Relaxed point defects in Na2NbSbO6 (R3)

Each is one defect in a periodic cell, named by the atoms that it adds and removes. Nearby atoms may have rearranged, and its site needn't be the most stable one. Unless it was free, the lattice is the bulk crystal's, which may come from another functional.

One O vacancy (Na12Nb6O35Sb6), loosely relaxed in r2SCAN:
59
Lattice="-2.6761 -7.7252 5.2163 -8.0282 1.545 5.2163 -8.0282 -1.545 -5.2163" pbc="T T T"
O -9.883 -1.327 -3.821
Nb -8.159 -1.492 -3.073
O -9.115 -5.862 -1.453
O -8.488 -2.923 -1.497
O -11.758 -1.341 -1.506
Na -10.661 -3.1 -0.462
Na -5.256 -3.275 -0.365
Na -10.725 -6.111 0.341
Na -2.709 -1.61 0.295
Na -13.331 -1.539 0.336
Na -8.091 -1.604 0.426
O -9.774 -7.997 1.254
O -4.784 -1.647 1.439
O -12.37 0.281 1.426
O -12.767 -6.27 1.515
O -9.748 -4.364 1.538
O -4.37 -4.369 1.5
O -15.081 -4.32 1.527
O -6.925 -3.366 1.512
O -12.266 -3.298 1.485
O -15.367 -1.606 1.494
O -10.072 -1.622 1.507
O -7.063 0.277 1.451
O -7.544 -6.381 1.61
Nb -13.362 -4.614 2.41
Nb -2.643 -4.615 2.399
Nb -10.734 0.05 2.358
Nb -5.361 -0.007 2.359
Nb -8.053 -4.698 2.487
Sb -13.413 -7.702 2.781
Sb -10.691 -3.056 2.772
Sb -5.36 -3.104 2.765
Sb -16.023 -3.033 2.792
Sb -8.106 -7.827 2.953
O -11.631 -8.003 3.61
O -6.272 -8.023 3.743
O -3.231 -6.105 3.732
O -3.672 -3.363 3.724
O -11.333 -1.465 3.71
O -5.914 -1.483 3.718
O -9.069 0.229 3.719
O -13.954 -6.117 3.771
O -6.43 -4.391 3.775
O -11.809 -4.344 3.758
O -14.364 -3.385 3.769
O -9.032 -3.349 3.764
O -8.571 -6.058 3.883
Na -16.1 -6.17 4.817
Na -5.347 -6.177 4.752
Na -10.726 -6.11 4.785
Na -7.998 -1.527 4.752
Na -13.469 -4.677 5.639
Na -8.007 -4.584 5.629
O -12.256 -6.34 6.694
O -6.943 -6.347 6.727
O -10.048 -4.701 6.732
O -9.574 -1.695 6.731
Sb -10.695 -6.176 7.984
O -8.998 -6.483 8.92

One O vacancy (Na12Nb6O35Sb6, charge +1, atomic moments summing to 0.7 μB), loosely relaxed in r2SCAN:
59
Lattice="-2.6761 -7.7252 5.2163 -8.0282 1.545 5.2163 -8.0282 -1.545 -5.2163" pbc="T T T"
O -9.639 -1.303 -3.644
Nb -8.149 -1.8 -2.449
O -9.119 -6.049 -1.527
O -6.507 -1.361 -1.461
O -11.756 -1.257 -1.483
O -8.778 -3.217 -1.381
Na -10.867 -3.083 -0.4
Na -5.312 -3.145 -0.44
Na -10.702 -6.06 0.264
Na -2.64 -1.524 0.341
Na -13.425 -1.537 0.37
Na -8.016 -1.471 0.608
O -7.564 -6.224 1.374
O -15.05 -4.41 1.433
O -12.425 0.302 1.411
O -12.67 -6.263 1.474
O -4.417 -4.357 1.456
O -9.779 -4.326 1.506
O -12.276 -3.251 1.487
O -6.928 -3.262 1.487
O -10.102 -1.598 1.481
O -4.723 -1.614 1.488
O -7.02 0.315 1.5
O -15.449 -1.637 1.587
Nb -2.714 -4.664 2.341
Nb -13.319 -4.636 2.362
Nb -8.044 -4.617 2.385
Nb -10.733 0.036 2.354
Nb -5.302 0.022 2.397
Sb -13.322 -7.709 2.737
Sb -16.051 -3.251 2.71
Sb -8.067 -7.698 2.755
Sb -5.353 -3.079 2.752
Sb -10.696 -3.042 2.775
O -6.401 -7.998 3.708
O -13.891 -6.112 3.705
O -3.257 -6.119 3.723
O -6.437 -4.403 3.7
O -11.805 -4.34 3.737
O -14.398 -3.409 3.708
O -3.668 -3.396 3.701
O -9.017 -3.333 3.722
O -5.89 -1.472 3.738
O -11.305 -1.441 3.717
O -9.127 0.242 3.713
O -11.647 -7.963 3.766
O -8.585 -6.073 3.76
Na -15.92 -6.212 4.668
Na -5.346 -6.171 4.732
Na -8.009 -1.524 4.721
Na -10.701 -6.104 4.784
Na -13.415 -4.64 5.564
Na -8.017 -4.643 5.56
O -12.271 -6.362 6.706
O -6.852 -6.381 6.681
O -10.099 -4.735 6.688
O -9.59 -1.773 6.683
Sb -10.691 -6.185 7.994
O -9.008 -6.464 8.965

One O vacancy (Na26Nb13O77Sb13, charge +2), relaxed in r2SCAN:
129
Lattice="-2.6761 10.8153 5.2163 10.7043 -3.0901 5.2163 8.0282 7.7252 -5.2163" pbc="T T T"
O 9.187 8.918 -3.325
Nb 7.788 7.645 -2.921
O 6.95 3.351 -1.463
O 4.362 4.348 -1.487
O 9.732 4.336 -1.476
O 12.793 6.216 -1.507
O 7.525 6.288 -1.469
O 4.264 7.953 -1.474
O 7.015 8.889 -1.507
O 10.16 10.869 -1.531
O 6.93 12.617 -1.478
O 12.311 8.907 -1.431
O 4.762 10.894 -1.442
Na 2.732 1.546 -0.614
Na 16.04 6.177 -0.477
Na 8.023 10.834 -0.482
Na 5.344 15.45 -0.457
Na 10.831 5.962 -0.351
Na 5.34 6.174 -0.445
Na 5.415 3.103 0.33
Na 10.694 3.025 0.364
Na 13.378 7.714 0.379
Na 2.654 7.774 0.355
Na 5.353 12.371 0.366
Na 10.724 12.362 0.357
Na 7.913 7.696 0.478
O 3.299 3.139 1.332
O 3.695 0.362 1.425
O 16.903 4.847 1.379
O 8.989 9.534 1.44
O 11.801 1.334 1.517
O 6.439 1.366 1.526
O 8.639 3.003 1.497
O 13.978 2.997 1.496
O 0.932 4.949 1.5
O 6.3 4.943 1.494
O 11.641 4.87 1.511
O 9.13 5.978 1.474
O 14.46 5.993 1.512
O 3.762 6.059 1.492
O 11.304 7.615 1.458
O 16.698 7.6 1.539
O 0.605 7.659 1.504
O 5.94 7.651 1.494
O 14.343 9.534 1.489
O 3.621 9.573 1.493
O 6.456 10.61 1.469
O 11.816 10.604 1.467
O 3.302 12.3 1.491
O 8.661 12.266 1.461
O 6.323 14.182 1.488
O 11.667 14.176 1.48
O 3.805 15.304 1.525
O 9.144 15.251 1.49
O 6.009 16.916 1.535
Nb 5.405 -0.055 2.376
Nb 10.696 -0.002 2.413
Nb 8.027 4.635 2.387
Nb 13.358 4.614 2.393
Nb 2.661 4.767 2.379
Nb 5.338 9.288 2.392
Nb 10.707 9.259 2.361
Nb 16.052 9.283 2.39
Nb 2.684 13.924 2.377
Nb 8.047 13.877 2.369
Sb 2.892 1.744 2.597
Sb 8.03 10.798 2.734
Sb 13.377 1.54 2.784
Sb 8.03 1.558 2.784
Sb -0.036 6.215 2.773
Sb 5.369 6.204 2.783
Sb 10.696 6.178 2.77
Sb 15.987 6.214 2.801
Sb 2.681 10.836 2.769
Sb 13.374 10.809 2.758
Sb 5.391 15.419 2.781
Sb 10.709 15.413 2.763
O 6.905 0.24 3.738
O 7.432 3.152 3.739
O 4.251 4.884 3.71
O 9.596 4.881 3.732
O 1.668 5.912 3.731
O 7.041 5.892 3.739
O 12.376 5.885 3.728
O 4.769 7.792 3.744
O 10.122 7.786 3.719
O 1.576 9.544 3.742
O 6.937 9.508 3.717
O 12.278 9.502 3.713
O 4.356 10.523 3.74
O 9.707 10.503 3.693
O 15.058 10.517 3.723
O 2.137 12.447 3.735
O 7.456 12.401 3.705
O 12.786 12.406 3.72
O 9.6 14.129 3.735
O 14.945 14.142 3.745
O 12.378 15.147 3.727
O 10.149 -1.492 3.786
O 12.279 0.249 3.765
O 9.689 1.245 3.767
O 12.812 3.151 3.754
O -0.593 7.802 3.751
O -1.009 10.515 3.762
Na 5.369 3.11 4.785
Na 10.7 3.109 4.757
Na 8.036 7.734 4.771
Na 13.355 7.742 4.772
Na 2.678 7.75 4.753
Na 5.366 12.35 4.761
Na 10.686 12.332 4.753
Na 13.302 13.834 5.523
Na 10.707 0.048 5.587
Na 8.029 4.651 5.576
Na 0.022 9.273 5.568
Na 5.38 9.264 5.569
Na 10.689 9.278 5.562
O 9.111 2.898 6.703
O 5.977 4.541 6.703
O 8.982 6.474 6.722
O 6.456 7.536 6.723
O 11.797 7.564 6.723
O 3.319 9.172 6.693
O 8.638 9.19 6.738
O 6.291 11.087 6.741
O 11.664 11.094 6.715
Nb 5.36 6.171 7.59
Nb 10.701 6.206 7.608
Sb 8.021 7.723 8.006

One O vacancy (Na12Nb6O35Sb6, charge +2), loosely relaxed in HSE06:
59
Lattice="-2.6761 -7.7252 5.2163 -8.0282 1.545 5.2163 -8.0282 -1.545 -5.2163" pbc="T T T"
O -9.84 -1.328 -3.828
Nb -8.265 -1.647 -2.917
O -8.522 -2.998 -1.482
O -11.802 -1.305 -1.5
O -9.118 -5.907 -1.444
Na -10.729 -3.1 -0.474
Na -5.248 -3.292 -0.362
Na -2.739 -1.645 0.346
Na -10.68 -6.147 0.402
Na -13.362 -1.53 0.368
Na -8.145 -1.544 0.451
O -7.413 -6.111 1.34
O -12.34 0.406 1.418
O -12.742 -6.313 1.531
O -15.082 -4.384 1.521
O -9.738 -4.294 1.49
O -4.377 -4.341 1.537
O -12.285 -3.312 1.489
O -6.913 -3.229 1.489
O -15.434 -1.654 1.53
O -10.137 -1.617 1.485
O -4.762 -1.62 1.486
O -7.077 0.29 1.478
O -9.521 -8.127 1.959
Nb -13.365 -4.65 2.378
Nb -2.666 -4.632 2.436
Nb -8.027 -4.493 2.39
Nb -10.67 -0.024 2.393
Nb -5.377 -0.003 2.38
Sb -7.811 -7.507 2.585
Sb -13.432 -7.706 2.784
Sb -16.025 -3.131 2.782
Sb -10.736 -3.09 2.755
Sb -5.319 -3.067 2.784
O -11.726 -8.128 3.69
O -8.55 -6.104 3.664
O -11.8 -4.383 3.723
O -6.461 -4.348 3.71
O -14.351 -3.392 3.716
O -9.04 -3.334 3.702
O -11.313 -1.491 3.7
O -5.906 -1.476 3.727
O -9.151 0.252 3.715
O -6.445 -8.088 3.769
O -13.919 -6.113 3.751
O -3.209 -6.131 3.771
O -3.674 -3.397 3.758
Na -16.022 -6.191 4.596
Na -10.696 -6.168 4.713
Na -5.352 -6.151 4.752
Na -8.002 -1.528 4.754
Na -13.32 -4.653 5.564
Na -8.044 -4.623 5.591
O -12.281 -6.373 6.74
O -6.95 -6.36 6.743
O -10.104 -4.7 6.739
O -9.583 -1.74 6.77
Sb -10.705 -6.169 7.978
O -9.055 -6.513 8.947

One O vacancy (Na12Nb6O35Sb6, charge +1, atomic moments summing to 0.7 μB), loosely relaxed in HSE06:
59
Lattice="-2.6761 -7.7252 5.2163 -8.0282 1.545 5.2163 -8.0282 -1.545 -5.2163" pbc="T T T"
O -9.868 -1.321 -3.843
Nb -8.235 -1.562 -3.015
O -8.486 -2.933 -1.511
O -11.771 -1.326 -1.512
O -9.116 -5.857 -1.443
Na -10.689 -3.106 -0.475
Na -5.235 -3.284 -0.366
Na -2.728 -1.626 0.313
Na -10.701 -6.137 0.391
Na -8.11 -1.585 0.45
Na -13.345 -1.547 0.355
O -12.769 -6.285 1.535
O -7.466 -6.271 1.521
O -4.363 -4.356 1.532
O -15.078 -4.334 1.531
O -9.732 -4.328 1.513
O -12.272 -3.318 1.496
O -6.913 -3.323 1.503
O -15.415 -1.614 1.507
O -10.113 -1.619 1.497
O -4.785 -1.636 1.469
O -12.377 0.317 1.464
O -7.062 0.287 1.472
O -9.658 -8.005 1.558
Nb -13.369 -4.624 2.407
Nb -8.038 -4.621 2.432
Nb -2.651 -4.62 2.43
Nb -10.696 0.02 2.376
Nb -5.37 -0.009 2.372
Sb -13.438 -7.696 2.78
Sb -7.99 -7.701 2.783
Sb -16.022 -3.068 2.783
Sb -10.706 -3.073 2.761
Sb -5.347 -3.092 2.773
O -11.68 -8.069 3.628
O -6.306 -8.037 3.742
O -11.812 -4.352 3.737
O -6.456 -4.367 3.741
O -14.364 -3.381 3.742
O -9.041 -3.369 3.728
O -3.683 -3.389 3.742
O -11.3 -1.479 3.701
O -5.905 -1.483 3.717
O -9.105 0.25 3.709
O -13.942 -6.114 3.763
O -8.6 -6.091 3.768
O -3.193 -6.12 3.762
Na -5.35 -6.153 4.732
Na -8.008 -1.538 4.739
Na -16.087 -6.172 4.758
Na -10.728 -6.131 4.758
Na -13.408 -4.662 5.617
Na -8.029 -4.606 5.61
O -12.256 -6.369 6.714
O -6.951 -6.361 6.739
O -10.079 -4.694 6.748
O -9.58 -1.717 6.762
Sb -10.692 -6.171 7.982
O -9.023 -6.503 8.931

One O vacancy (Na12Nb6O35Sb6), loosely relaxed in HSE06:
59
Lattice="-2.6761 -7.7252 5.2163 -8.0282 1.545 5.2163 -8.0282 -1.545 -5.2163" pbc="T T T"
O -9.884 -1.322 -3.807
Nb -8.175 -1.499 -3.062
O -9.119 -5.855 -1.464
O -8.48 -2.936 -1.5
O -11.765 -1.324 -1.512
Na -10.662 -3.1 -0.477
Na -5.261 -3.271 -0.384
Na -2.709 -1.618 0.306
Na -10.726 -6.116 0.357
Na -8.091 -1.606 0.436
Na -13.336 -1.539 0.353
O -9.791 -8.028 1.271
O -4.8 -1.638 1.446
O -12.348 0.289 1.446
O -12.784 -6.266 1.525
O -4.358 -4.357 1.508
O -15.07 -4.312 1.539
O -6.922 -3.377 1.521
O -12.265 -3.317 1.495
O -15.394 -1.607 1.5
O -10.083 -1.625 1.514
O -7.049 0.284 1.462
O -7.55 -6.365 1.617
O -9.737 -4.361 1.55
Nb -13.364 -4.617 2.421
Nb -2.645 -4.617 2.407
Nb -10.724 0.042 2.367
Nb -5.361 -0.006 2.371
Nb -8.053 -4.69 2.498
Sb -13.412 -7.702 2.775
Sb -10.692 -3.06 2.763
Sb -5.359 -3.1 2.752
Sb -16.026 -3.036 2.784
Sb -8.074 -7.797 2.949
O -11.647 -8.011 3.606
O -6.266 -8.027 3.737
O -3.221 -6.109 3.717
O -11.812 -4.335 3.744
O -3.68 -3.372 3.71
O -11.321 -1.472 3.697
O -5.901 -1.486 3.705
O -9.069 0.243 3.707
O -13.946 -6.121 3.761
O -6.43 -4.375 3.76
O -14.374 -3.392 3.758
O -9.043 -3.355 3.753
O -8.552 -6.047 3.881
Na -5.343 -6.168 4.737
Na -7.997 -1.528 4.736
Na -16.102 -6.171 4.811
Na -10.724 -6.109 4.769
Na -8.005 -4.58 5.644
Na -13.465 -4.675 5.65
O -12.251 -6.358 6.701
O -6.941 -6.36 6.739
O -10.062 -4.696 6.74
O -9.572 -1.716 6.74
Sb -10.693 -6.175 7.972
O -9.008 -6.49 8.908
